Relaxed structures: Fm-3m Ag(110) on I4/m Nb21S8(110)

10 cells of Ag(110) on 3 of Nb21S8(110), with [1-1-2] along [001]; the film is strained by +0.8% and +0.8% in the plane and −0.4% along its normal. The learned potential PET-MAD placed the film on the substrate, for up to three pairs of terminations. DFT then relaxed up to 6 Å on each side of the interface, with the rest of the substrate held and the rest of the film rigid, and the same atoms of each slab alone.

The interface (80 Ag, 63 Nb and 24 S atoms), relaxed in r2SCAN+rVV10:
167
Lattice="10.0776 0 0 -1.6796 11.8796 0 0 0 35.84" pbc="T T F"
S 0.002 10.873 6.711
S 3.361 10.873 6.711
S 6.72 10.873 6.711
Nb 1.681 7.135 7.116
Nb 5.04 7.135 7.116
Nb 8.399 7.135 7.116
Nb 0.005 0.841 7.269
Nb 3.364 0.841 7.269
Nb 6.723 0.841 7.269
S -0.002 5.306 7.517
S 3.357 5.306 7.517
S 6.716 5.306 7.517
S 1.681 2.452 8.194
S 5.04 2.452 8.194
S 8.399 2.452 8.194
Nb 1.684 9.619 8.192
Nb 5.043 9.619 8.192
Nb 8.402 9.619 8.192
Nb 1.684 0.011 9.136
Nb 5.043 0.011 9.136
Nb 8.402 0.011 9.136
Nb 0 7.224 9.188
Nb 3.359 7.224 9.188
Nb 6.718 7.224 9.188
Nb 1.678 4.636 9.323
Nb 5.037 4.636 9.323
Nb 8.396 4.636 9.323
S 0.002 9.506 10.086
S 3.361 9.506 10.086
S 6.72 9.506 10.086
Nb -0.001 2.194 10.159
Nb 3.358 2.194 10.159
Nb 6.718 2.194 10.159
S 1.68 6.835 11.098
S 5.039 6.835 11.098
S 8.398 6.835 11.098
Nb 1.681 10.867 11.431
Nb 5.04 10.867 11.431
Nb 8.4 10.867 11.431
S 1.68 0.891 11.575
S 5.039 0.891 11.575
S 8.399 0.891 11.575
Nb 0.001 5.093 11.602
Nb 3.36 5.093 11.602
Nb 6.72 5.093 11.602
Nb 0 8.354 12.287
Nb 3.359 8.354 12.287
Nb 6.718 8.354 12.287
Nb 1.685 3.063 12.698
Nb 5.043 3.06 12.698
Nb 8.404 3.065 12.702
Nb 1.678 6.325 13.629
Nb 5.046 6.332 13.646
Nb 8.403 6.327 13.656
Nb 3.373 11.75 13.824
Nb -0.008 11.752 13.811
Nb 6.724 11.766 13.839
S 0.007 1.802 14.188
S 3.357 1.796 14.178
S 6.728 1.796 14.169
Nb 1.672 9.53 14.333
Nb 5.064 9.544 14.367
Nb 8.384 9.528 14.377
Nb -0.006 4.379 14.777
Nb 3.365 4.385 14.758
Nb 6.735 4.385 14.772
Nb -0.012 7.511 15.585
Nb 3.368 7.535 15.556
Nb 6.737 7.513 15.606
Nb 1.682 2.397 15.917
Nb 5.053 2.421 15.881
Nb 8.403 2.404 15.913
S -0.037 10.143 16.134
S 3.359 10.166 16.129
S 6.752 10.148 16.219
Nb 3.314 0.088 16.302
Nb 6.738 0.129 16.431
Nb 0.029 0.097 16.455
Nb 1.68 5.538 16.682
Nb 5.061 5.508 16.748
Nb 8.399 5.481 16.881
Nb 1.611 8.897 17.378
Nb 5.052 8.864 17.408
Nb 8.448 8.827 17.539
Nb 6.685 3.462 17.847
Nb 3.239 3.704 17.933
Nb 0.164 3.768 17.969
Ag 4.726 1.318 18.434
Ag 3.235 6.842 18.52
Ag 8.707 1.483 18.608
Ag 1.867 1.282 18.656
Ag 6.728 6.878 18.74
Ag 0.246 6.712 18.751
Ag -1.344 11.006 19.249
Ag 5.035 11.579 19.28
Ag 3.274 9.577 19.498
Ag 5.054 4.953 19.644
Ag 8.149 4.644 19.943
Ag 6.386 9.29 20.054
Ag 0.593 9.344 20.191
Ag 2.07 4.957 20.316
Ag 5.831 2.507 20.635
Ag 0.423 2.626 20.633
Ag 2.072 11.868 20.576
Ag 8.703 7.437 20.672
Ag 4.181 7.407 20.888
Ag 8.774 0.24 20.992
Ag 3.105 2.587 21.718
Ag 1.439 7.313 21.945
Ag 1.372 0.231 21.956
Ag 6.286 0.145 22.09
Ag 8.132 2.678 22.11
Ag -0.231 5.033 22.062
Ag 8.21 9.767 22.09
Ag 4.749 4.909 22.228
Ag 6.499 7.277 22.174
Ag 3.021 9.689 22.177
Ag 2.238 4.935 23.421
Ag 5.626 9.711 23.399
Ag 3.843 0.26 23.466
Ag 0.621 2.582 23.477
Ag 5.584 2.553 23.492
Ag 7.316 4.954 23.477
Ag 9.017 7.354 23.499
Ag 0.564 9.723 23.454
Ag 8.971 0.224 23.622
Ag 3.904 7.33 23.577
Ag 1.412 0.212 24.921
Ag 6.45 0.212 24.921
Ag 3.091 2.587 24.921
Ag 8.13 2.587 24.921
Ag -0.268 4.963 24.921
Ag 4.771 4.963 24.921
Ag 1.412 7.339 24.921
Ag 6.45 7.339 24.921
Ag 3.091 9.715 24.921
Ag 8.13 9.715 24.921
Ag 3.933 0.215 26.332
Ag 8.972 0.215 26.332
Ag 0.574 2.591 26.332
Ag 5.613 2.591 26.332
Ag 2.254 4.967 26.332
Ag 7.293 4.967 26.332
Ag 3.933 7.343 26.332
Ag 8.972 7.343 26.332
Ag 0.574 9.719 26.332
Ag 5.613 9.719 26.332
Ag 1.412 0.214 27.83
Ag 6.451 0.214 27.83
Ag 3.092 2.59 27.83
Ag 8.131 2.59 27.83
Ag -0.267 4.966 27.83
Ag 4.771 4.966 27.83
Ag 1.412 7.342 27.83
Ag 6.451 7.342 27.83
Ag 3.092 9.718 27.83
Ag 8.131 9.718 27.83
Ag 3.93 0.214 29.131
Ag 8.969 0.214 29.131
Ag 0.571 2.59 29.131
Ag 5.61 2.59 29.131
Ag 2.251 4.966 29.131
Ag 7.289 4.966 29.131
Ag 3.93 7.342 29.131
Ag 8.969 7.342 29.131
Ag 0.571 9.718 29.131
Ag 5.61 9.718 29.131

The strained slab of Fm-3m Ag(110) alone (80 Ag atoms), relaxed in r2SCAN+rVV10:
80
Lattice="10.0776 0 0 -1.6796 11.8796 0 0 0 23.04" pbc="T T F"
Ag 1.437 0.206 6.589
Ag 6.473 0.211 6.59
Ag 3.117 2.584 6.587
Ag 8.153 2.584 6.589
Ag -0.246 4.96 6.589
Ag 4.794 4.961 6.588
Ag 1.434 7.334 6.589
Ag 6.474 7.336 6.589
Ag 3.113 9.714 6.588
Ag 8.156 9.712 6.59
Ag 3.955 0.207 7.891
Ag 8.995 0.207 7.89
Ag 0.598 2.582 7.888
Ag 5.635 2.584 7.892
Ag 2.275 4.957 7.89
Ag 7.315 4.958 7.891
Ag 3.954 7.336 7.889
Ag 8.993 7.334 7.892
Ag 0.596 9.708 7.892
Ag 5.634 9.712 7.887
Ag 1.434 0.203 9.393
Ag 6.475 0.205 9.394
Ag 3.115 2.578 9.392
Ag 8.154 2.582 9.393
Ag -0.245 4.956 9.393
Ag 4.794 4.958 9.393
Ag 1.438 7.33 9.393
Ag 6.471 7.334 9.392
Ag 3.116 9.71 9.393
Ag 8.151 9.708 9.393
Ag 3.954 0.203 10.798
Ag 8.992 0.203 10.798
Ag 0.596 2.579 10.796
Ag 5.633 2.579 10.798
Ag 2.275 4.952 10.798
Ag 7.313 4.956 10.798
Ag 3.953 7.33 10.798
Ag 8.992 7.331 10.798
Ag 0.594 9.705 10.798
Ag 5.634 9.707 10.798
Ag 1.435 0.202 12.242
Ag 6.473 0.202 12.242
Ag 3.114 2.578 12.242
Ag 8.153 2.578 12.242
Ag -0.245 4.954 12.242
Ag 4.794 4.954 12.242
Ag 1.435 7.33 12.242
Ag 6.473 7.33 12.242
Ag 3.114 9.706 12.242
Ag 8.153 9.706 12.242
Ag 3.956 0.206 13.653
Ag 8.995 0.206 13.653
Ag 0.597 2.582 13.653
Ag 5.636 2.582 13.653
Ag 2.277 4.958 13.653
Ag 7.315 4.958 13.653
Ag 3.956 7.334 13.653
Ag 8.995 7.334 13.653
Ag 0.597 9.71 13.653
Ag 5.636 9.71 13.653
Ag 1.435 0.205 15.151
Ag 6.474 0.205 15.151
Ag 3.115 2.581 15.151
Ag 8.153 2.581 15.151
Ag -0.244 4.957 15.151
Ag 4.794 4.957 15.151
Ag 1.435 7.333 15.151
Ag 6.474 7.333 15.151
Ag 3.115 9.709 15.151
Ag 8.153 9.709 15.151
Ag 3.953 0.205 16.453
Ag 8.992 0.205 16.453
Ag 0.594 2.581 16.453
Ag 5.633 2.581 16.453
Ag 2.273 4.957 16.453
Ag 7.312 4.957 16.453
Ag 3.953 7.333 16.453
Ag 8.992 7.333 16.453
Ag 0.594 9.709 16.453
Ag 5.633 9.709 16.453

The interface (80 Ag, 63 Nb and 24 S atoms), relaxed in r2SCAN+rVV10:
167
Lattice="10.0776 0 0 -1.6796 11.8796 0 0 0 35.84" pbc="T T F"
Nb -0.001 8.192 6.502
Nb 3.359 8.192 6.502
Nb 6.718 8.192 6.502
Nb 1.687 3.273 7.047
Nb 5.046 3.273 7.047
Nb 8.405 3.273 7.047
Nb 1.682 6.272 7.484
Nb 5.042 6.272 7.484
Nb 8.401 6.272 7.484
S 0.007 1.663 8.12
S 3.366 1.663 8.12
S 6.725 1.663 8.12
Nb 0.008 11.692 8.093
Nb 3.367 11.692 8.093
Nb 6.726 11.692 8.093
Nb 1.684 9.378 8.317
Nb 5.043 9.378 8.317
Nb 8.402 9.378 8.317
Nb 0.002 4.322 8.816
Nb 3.362 4.322 8.816
Nb 6.721 4.322 8.816
Nb 0.002 7.445 9.543
Nb 3.361 7.445 9.543
Nb 6.721 7.445 9.543
Nb 1.684 2.328 9.971
Nb 5.044 2.328 9.971
Nb 8.403 2.328 9.971
S 0.002 10.019 10.075
S 3.361 10.019 10.075
S 6.721 10.019 10.075
Nb 0.002 0.09 10.385
Nb 3.361 0.09 10.385
Nb 6.721 0.09 10.385
Nb 1.679 5.557 10.736
Nb 5.038 5.557 10.736
Nb 8.397 5.557 10.736
Nb 1.679 8.808 11.587
Nb 5.038 8.808 11.587
Nb 8.398 8.808 11.587
Nb 0 3.526 12.021
Nb 3.359 3.526 12.021
Nb 6.718 3.526 12.021
Nb 0 6.756 12.735
Nb 3.354 6.755 12.735
Nb 6.711 6.758 12.736
S 1.68 11.021 12.709
S 5.042 11.019 12.71
S 8.398 11.024 12.714
Nb 1.676 1.036 12.841
Nb 5.036 1.031 12.849
Nb 8.405 1.036 12.862
S 5.023 5.008 13.238
S 8.403 5.011 13.236
S 1.68 5.009 13.25
Nb -0.003 9.732 14.116
Nb 3.362 9.729 14.117
Nb 6.731 9.73 14.139
S 3.373 2.393 14.241
S 6.71 2.39 14.199
S -0.001 2.391 14.254
Nb 1.671 7.25 14.946
Nb 5.024 7.278 14.943
Nb 8.394 7.29 14.934
Nb 0.017 0.027 15.147
Nb 3.348 0.032 15.121
Nb 6.726 0.007 15.117
Nb 0.015 4.658 15.139
Nb 6.707 4.672 15.081
Nb 3.347 4.648 15.157
S 1.665 9.393 16.042
Nb 5.094 2.209 16.118
Nb 8.317 2.243 16.123
S 5.049 9.426 16.099
S 8.425 9.428 16.083
Nb 1.708 2.266 16.162
S 3.345 6.61 16.817
S -0.007 6.652 16.803
S 6.692 6.7 16.816
Nb 3.29 10.975 17.05
Nb 0.061 11.018 17.118
Nb 6.764 11.02 17.115
Nb 8.317 4.884 17.187
Nb 5.113 4.839 17.266
Nb 1.665 4.869 17.42
S -0.02 1.095 17.527
S 6.721 0.796 17.608
S 3.384 1 17.591
Ag 6.726 2.979 18.832
Ag 1.907 2.491 19.32
Ag 1.948 9.515 19.335
Ag 0.321 7.027 19.395
Ag 5.374 7.079 19.416
Ag 7.022 9.348 19.451
Ag 3.669 4.681 19.561
Ag -1.405 11.608 19.594
Ag 8.888 4.547 19.727
Ag 3.69 11.844 19.718
Ag 2.821 7.116 20.744
Ag 4.504 9.42 20.747
Ag 4.549 2.369 20.815
Ag 1.232 4.715 20.848
Ag 6.212 4.744 20.817
Ag 7.904 7.018 20.815
Ag -0.475 9.351 20.784
Ag 1.112 11.865 20.796
Ag 9.577 2.192 20.872
Ag 6.205 11.777 20.877
Ag 2.023 2.315 22.236
Ag 7.049 2.315 22.176
Ag 0.337 7.049 22.249
Ag 5.348 7.083 22.249
Ag 2.02 9.464 22.236
Ag 3.693 4.721 22.332
Ag 7.056 9.415 22.275
Ag -1.326 11.782 22.332
Ag 8.724 4.669 22.395
Ag 3.676 11.848 22.379
Ag 4.527 2.334 23.698
Ag 9.57 2.3 23.711
Ag 1.178 4.686 23.709
Ag 6.199 4.691 23.694
Ag 2.84 7.088 23.683
Ag 7.881 7.074 23.696
Ag -0.494 9.423 23.69
Ag 4.531 9.44 23.678
Ag 1.168 11.817 23.709
Ag 6.216 11.82 23.71
Ag 2.01 2.316 25.121
Ag 7.049 2.316 25.121
Ag 3.69 4.692 25.121
Ag 8.729 4.692 25.121
Ag 0.331 7.068 25.121
Ag 5.369 7.068 25.121
Ag 2.01 9.444 25.121
Ag 7.049 9.444 25.121
Ag -1.349 11.82 25.121
Ag 3.69 11.82 25.121
Ag 4.532 2.32 26.532
Ag 9.571 2.32 26.532
Ag 1.173 4.696 26.532
Ag 6.211 4.696 26.532
Ag 2.852 7.072 26.532
Ag 7.891 7.072 26.532
Ag -0.507 9.448 26.532
Ag 4.532 9.448 26.532
Ag 1.173 11.824 26.532
Ag 6.211 11.824 26.532
Ag 2.011 2.318 28.03
Ag 7.049 2.318 28.03
Ag 3.69 4.694 28.03
Ag 8.729 4.694 28.03
Ag 0.331 7.07 28.03
Ag 5.37 7.07 28.03
Ag 2.011 9.446 28.03
Ag 7.05 9.446 28.03
Ag -1.349 11.822 28.03
Ag 3.69 11.822 28.03
Ag 4.529 2.319 29.331
Ag 9.567 2.319 29.331
Ag 1.169 4.695 29.331
Ag 6.208 4.695 29.331
Ag 2.849 7.071 29.331
Ag 7.888 7.071 29.331
Ag -0.51 9.447 29.331
Ag 4.529 9.447 29.331
Ag 1.17 11.823 29.331
Ag 6.208 11.823 29.331

The slab of I4/m Nb21S8(110) alone (63 Nb and 24 S atoms), relaxed in r2SCAN+rVV10:
87
Lattice="10.0776 0 0 -1.6796 11.8796 0 0 0 25.6" pbc="T T F"
Nb -0.001 8.192 7.253
Nb 3.359 8.192 7.253
Nb 6.718 8.192 7.253
Nb 1.687 3.273 7.798
Nb 5.046 3.273 7.798
Nb 8.405 3.273 7.798
Nb 1.682 6.272 8.235
Nb 5.042 6.272 8.235
Nb 8.401 6.272 8.235
Nb 0.008 11.692 8.844
Nb 3.367 11.692 8.844
Nb 6.726 11.692 8.844
S 0.007 1.663 8.871
S 3.366 1.663 8.871
S 6.725 1.663 8.871
Nb 1.684 9.378 9.068
Nb 5.043 9.378 9.068
Nb 8.402 9.378 9.068
Nb 0.002 4.322 9.566
Nb 3.362 4.322 9.566
Nb 6.721 4.322 9.566
Nb 0.002 7.445 10.294
Nb 3.361 7.445 10.294
Nb 6.721 7.445 10.294
Nb 1.684 2.328 10.721
Nb 5.044 2.328 10.721
Nb 8.403 2.328 10.721
S 0.002 10.019 10.826
S 3.361 10.019 10.826
S 6.721 10.019 10.826
Nb 0.002 0.09 11.136
Nb 3.361 0.09 11.136
Nb 6.721 0.09 11.136
Nb 1.679 5.557 11.486
Nb 5.038 5.557 11.486
Nb 8.397 5.557 11.486
Nb 1.679 8.808 12.338
Nb 5.038 8.808 12.338
Nb 8.398 8.808 12.338
Nb 0 3.526 12.771
Nb 3.359 3.526 12.771
Nb 6.718 3.526 12.771
Nb 0.001 6.757 13.504
Nb 3.36 6.757 13.504
Nb 6.719 6.757 13.504
S 1.679 11.007 13.477
S 5.039 11.007 13.478
S 8.398 11.007 13.477
Nb 1.68 1.023 13.589
Nb 5.038 1.024 13.589
Nb 8.399 1.024 13.589
S 1.68 5.014 13.987
S 5.039 5.014 13.987
S 8.398 5.014 13.987
S -0.001 2.38 14.949
S 3.358 2.38 14.949
S 6.717 2.379 14.949
Nb 0.001 9.691 14.896
Nb 3.36 9.691 14.896
Nb 6.72 9.691 14.896
Nb 1.681 7.26 15.741
Nb 5.04 7.26 15.741
Nb 8.399 7.26 15.741
Nb 0.003 0.009 15.886
Nb 3.362 0.009 15.886
Nb 6.721 0.009 15.886
Nb 0 4.633 15.912
Nb 3.359 4.633 15.912
Nb 6.718 4.633 15.912
Nb 1.679 2.17 16.792
Nb 5.039 2.17 16.792
Nb 8.398 2.17 16.792
S 1.682 9.408 16.883
S 5.041 9.407 16.883
S 8.4 9.407 16.883
S 0.006 6.571 17.633
S 3.365 6.571 17.632
S 6.724 6.571 17.633
Nb 0.001 11.078 17.774
Nb 3.36 11.078 17.774
Nb 6.72 11.078 17.774
Nb 1.686 4.734 17.99
Nb 5.045 4.734 17.99
Nb 8.404 4.734 17.99
S 0.001 0.985 18.385
S 3.36 0.985 18.385
S 6.719 0.985 18.385
